Relaxed surfaces of NaAlGe (P4/nmm)

Miller indices refer to the conventional cell with roughly a = 4.2 Å, c = 7.4 Å. A slab's termination, or an adsorbate's site, needn't be the most stable one. Unless it was free, the lattice is the bulk crystal's, which may come from another functional.

A (001) slab (4 Al, 4 Ge and 4 Na atoms), relaxed in r2SCAN:
12
Lattice="4.1445 0 0 0 4.1445 0 0 0 27.4949" pbc="T T F"
Na 3.108 3.108 7.466
Ge 1.036 1.036 8.475
Al 3.108 1.036 10.068
Al 1.036 3.108 10.068
Ge 3.108 3.108 11.642
Na 1.036 1.036 12.723
Na 3.108 3.108 14.772
Ge 1.036 1.036 15.852
Al 3.108 1.036 17.427
Al 1.036 3.108 17.427
Ge 3.108 3.108 19.02
Na 1.036 1.036 20.029

A (101) slab (8 Al, 8 Ge and 8 Na atoms), relaxed in r2SCAN:
24
Lattice="4.1445 0 0 0 8.4443 0 0 0 28.4594" pbc="T T F"
Na 3.108 0.692 7.593
Al 3.108 5.872 8.11
Ge 1.036 7.182 8.566
Ge 3.108 3.475 8.892
Al 1.036 4.807 9.72
Na 1.036 1.538 10.218
Na 3.108 7.176 11.079
Al 3.108 3.875 11.521
Ge 1.036 5.225 12.321
Ge 3.108 1.483 12.537
Al 1.036 2.841 13.334
Na 1.036 7.965 13.827
Na 3.108 5.164 14.633
Al 3.108 1.843 15.126
Ge 1.036 3.201 15.922
Ge 3.108 7.903 16.139
Al 1.036 0.809 16.938
Na 1.036 5.952 17.38
Na 3.108 3.146 18.241
Al 3.108 8.322 18.739
Ge 1.036 1.209 19.567
Ge 3.108 5.946 19.893
Al 1.036 7.257 20.35
Na 1.036 3.992 20.867

A (212) slab (14 Al, 14 Ge and 14 Na atoms), relaxed in r2SCAN:
42
Lattice="8.4443 0 0 -2.0341 9.0413 0 0 0 26.4968" pbc="T T F"
Na -1.379 7.929 7.464
Ge 7.172 1.161 7.782
Al 3.894 8.109 8.088
Ge 1.437 8.447 8.729
Al 4.977 1.52 8.819
Na 7.107 3.962 8.902
Na 1.52 1.811 9.025
Ge 5.177 6.319 9.332
Al 3.898 4.199 9.657
Al 2.81 6.804 10.331
Ge 1.467 4.585 10.374
Na -0.5 6.995 10.723
Na 7.221 0.191 10.802
Al 3.845 0.363 11.169
Ge 5.226 2.592 11.182
Al 2.818 3.027 12.024
Ge 1.471 0.81 12.1
Na -0.478 3.249 12.375
Na 5.173 5.469 12.387
Ge 3.183 7.833 12.746
Al 1.85 5.618 12.821
Al 0.8 8.277 13.676
Ge -0.533 6.062 13.751
Na 5.162 1.605 14.122
Na 5.921 8.426 14.11
Ge 3.213 4.043 14.397
Al 1.866 1.826 14.473
Ge 7.902 2.262 15.315
Al 0.839 4.491 15.328
Na 5.907 4.662 15.695
Na 3.15 6.9 15.773
Ge 3.218 0.268 16.123
Al -0.16 7.091 16.166
Al 0.787 0.654 16.84
Ge 5.917 7.576 17.165
Na 3.164 3.042 17.472
Na 6.021 0.891 17.594
Al -0.293 3.333 17.678
Ge 1.213 5.447 17.768
Al -1.244 5.786 18.409
Ge 5.956 3.693 18.715
Na 4.029 5.965 19.032

A (111) slab (10 Al, 10 Ge and 10 Na atoms), relaxed in r2SCAN:
30
Lattice="5.8612 0 0 2.9306 7.9195 0 0 0 27.2691" pbc="T T F"
Ge 5.861 0.822 7.483
Na 2.931 1.759 7.546
Al 4.32 6.901 8.328
Al 7.403 6.901 8.328
Na 5.861 3.784 8.385
Ge 2.931 4.773 8.844
Ge 5.861 7.719 10.259
Na 5.861 0.86 10.602
Al 4.362 5.697 10.924
Al 7.36 5.697 10.924
Na 2.931 2.721 11.182
Ge 5.861 3.722 11.665
Ge 2.931 6.663 12.888
Na 5.861 7.675 13.299
Al 4.406 4.666 13.635
Al 7.316 4.666 13.635
Na 5.861 1.657 13.97
Ge 2.931 2.67 14.381
Ge 5.861 5.611 15.604
Na 2.931 6.611 16.087
Al 1.499 3.635 16.345
Al 4.362 3.635 16.345
Na 2.931 0.553 16.667
Ge 5.861 1.613 17.01
Ge 2.931 4.56 18.425
Al 1.542 2.432 18.942
Al 4.32 2.432 18.942
Na 5.861 5.548 18.884
Na 2.931 7.573 19.723
Ge 2.931 0.591 19.786

A (313) slab (18 Al, 18 Ge and 18 Na atoms), relaxed in r2SCAN:
54
Lattice="8.4443 0 0 -2.0341 12.9471 0 0 0 26.1844" pbc="T T F"
Na -1.397 11.242 7.518
Ge 7.152 0.5 8.12
Al 3.862 11.347 8.147
Na 7.105 7.164 8.65
Ge 1.417 11.574 8.84
Ge 5.155 9.411 9.125
Al 4.942 0.737 9.194
Al 3.849 7.279 9.185
Na 1.509 0.957 9.447
Na 7.128 3.102 9.599
Ge 1.454 7.528 9.94
Ge 5.181 5.389 10.188
Al 2.8 9.746 10.216
Al 3.913 3.231 10.307
Na -0.5 9.905 10.641
Na 5.174 12.085 10.987
Ge 1.482 3.532 11.087
Al 2.836 5.74 11.299
Al 1.813 12.212 11.383
Ge 5.225 1.47 11.698
Na -0.497 5.88 11.712
Na 5.169 8.112 12.037
Ge -0.561 12.532 12.379
Al 1.835 8.234 12.467
Al 2.802 1.789 12.558
Ge 3.19 10.448 12.731
Na 7.967 1.906 12.956
Na 5.162 4.137 13.228
Ge -0.54 8.542 13.454
Al 1.882 4.254 13.627
Al 0.815 10.756 13.718
Ge 3.211 6.458 13.806
Na 5.925 10.877 14.148
Na 5.181 0.162 14.472
Ge -0.541 4.572 14.487
Al 0.837 6.777 14.801
Al 1.848 0.302 14.885
Ge 3.202 2.511 15.098
Na 5.92 6.905 15.197
Na 3.15 9.085 15.543
Al 0.772 2.812 15.877
Ge 7.948 0.654 15.996
Al -0.15 9.243 15.968
Ge 1.196 11.461 16.244
Na 6 2.94 16.586
Na 3.175 5.085 16.737
Al -0.258 5.305 16.99
Al -1.199 11.711 17
Ge 5.939 9.579 17.06
Ge 1.233 7.416 17.344
Na 3.989 11.826 17.534
Al 7.232 7.643 18.037
Ge 5.976 5.542 18.065
Na 4.047 7.748 18.667

A (201) slab (12 Al, 12 Ge and 12 Na atoms), relaxed in r2SCAN:
36
Lattice="4.1445 0 0 0 15.2871 0 0 0 27.3407" pbc="T T F"
Na 3.108 1.69 7.595
Ge 3.108 4.672 8.251
Al 1.036 5.902 8.771
Al 3.108 13.919 8.888
Ge 1.036 0.008 9.034
Na 3.108 8.74 9.372
Na 1.036 2.994 10.027
Ge 3.108 11.759 10.191
Al 3.108 5.634 10.674
Al 1.036 13.247 10.696
Ge 1.036 7.2 11.03
Na 3.108 0.568 11.487
Na 1.036 10.207 11.915
Ge 3.108 3.576 12.298
Al 1.036 5.094 12.65
Al 3.108 12.764 12.656
Ge 1.036 14.266 13.136
Na 3.108 7.685 13.317
Na 1.036 1.984 14.024
Ge 3.108 10.69 14.205
Al 3.108 4.575 14.69
Al 1.036 12.193 14.684
Ge 1.036 6.093 15.042
Na 3.108 14.749 15.425
Na 1.036 9.101 15.853
Ge 3.108 2.469 16.311
Al 3.108 11.709 16.645
Al 1.036 4.035 16.667
Ge 1.036 13.198 17.15
Na 3.108 6.675 17.314
Na 1.036 0.929 17.969
Ge 3.108 9.661 18.307
Al 1.036 11.037 18.453
Al 3.108 3.767 18.57
Ge 1.036 4.997 19.09
Na 1.036 7.979 19.745

A (211) slab (12 Al, 12 Ge and 12 Na atoms), relaxed in r2SCAN:
36
Lattice="8.4443 0 0 4.0682 8.3266 0 0 0 25.7343" pbc="T T F"
Ge 5.002 7.43 7.505
Na 7.724 6.123 8.081
Al 11.288 6.498 8.115
Na 2.793 1.302 8.284
Al 8.09 0.632 8.941
Ge 2.821 4.217 9.165
Ge 9.679 8.22 9.229
Na 5.599 2.913 9.81
Al 9.053 3.295 9.864
Na 4.92 6.356 10.482
Al 9.998 5.946 10.625
Ge 7.568 5.033 11.062
Ge 0.897 1.099 11.188
Al 6.912 0.204 11.52
Na 7.685 8.145 11.6
Na 2.865 3.272 12.18
Al 7.909 2.839 12.45
Ge 5.538 1.939 12.878
Ge 11.351 6.312 12.856
Al 8.98 5.412 13.284
Na 5.579 4.979 13.554
Na 0.76 0.107 14.135
Al 9.977 8.048 14.214
Ge 7.548 7.152 14.546
Ge 9.32 3.218 14.673
Al 6.89 2.305 15.11
Na 3.524 1.896 15.252
Al 7.835 4.956 15.87
Na 2.845 5.338 15.925
Ge 7.21 0.032 16.505
Ge 5.623 4.034 16.57
Al 8.799 7.62 16.794
Na 5.651 6.95 17.45
Al 5.601 1.753 17.619
Na 9.164 2.128 17.653
Ge 3.443 0.822 18.229

A (100) slab (8 Al, 8 Ge and 8 Na atoms), relaxed in r2SCAN:
24
Lattice="4.1445 0 0 0 7.3573 0 0 0 29.3256" pbc="T T F"
Na 1.036 2.638 7.374
Ge 1.036 5.752 7.415
Al 3.108 7.085 7.58
Ge 3.108 1.564 9.423
Na 3.108 4.624 9.543
Al 1.036 7.319 9.495
Na 1.036 2.633 11.519
Ge 1.036 5.774 11.607
Al 3.108 7.335 11.559
Ge 3.108 1.582 13.598
Na 3.108 4.691 13.647
Al 1.036 0.013 13.65
Na 1.036 2.666 15.679
Ge 1.036 5.776 15.728
Al 3.108 7.345 15.675
Ge 3.108 1.584 17.718
Al 1.036 0.022 17.767
Na 3.108 4.725 17.807
Al 3.108 0.038 19.831
Na 1.036 2.733 19.783
Ge 1.036 5.793 19.903
Al 1.036 0.272 21.745
Ge 3.108 1.605 21.911
Na 3.108 4.72 21.952
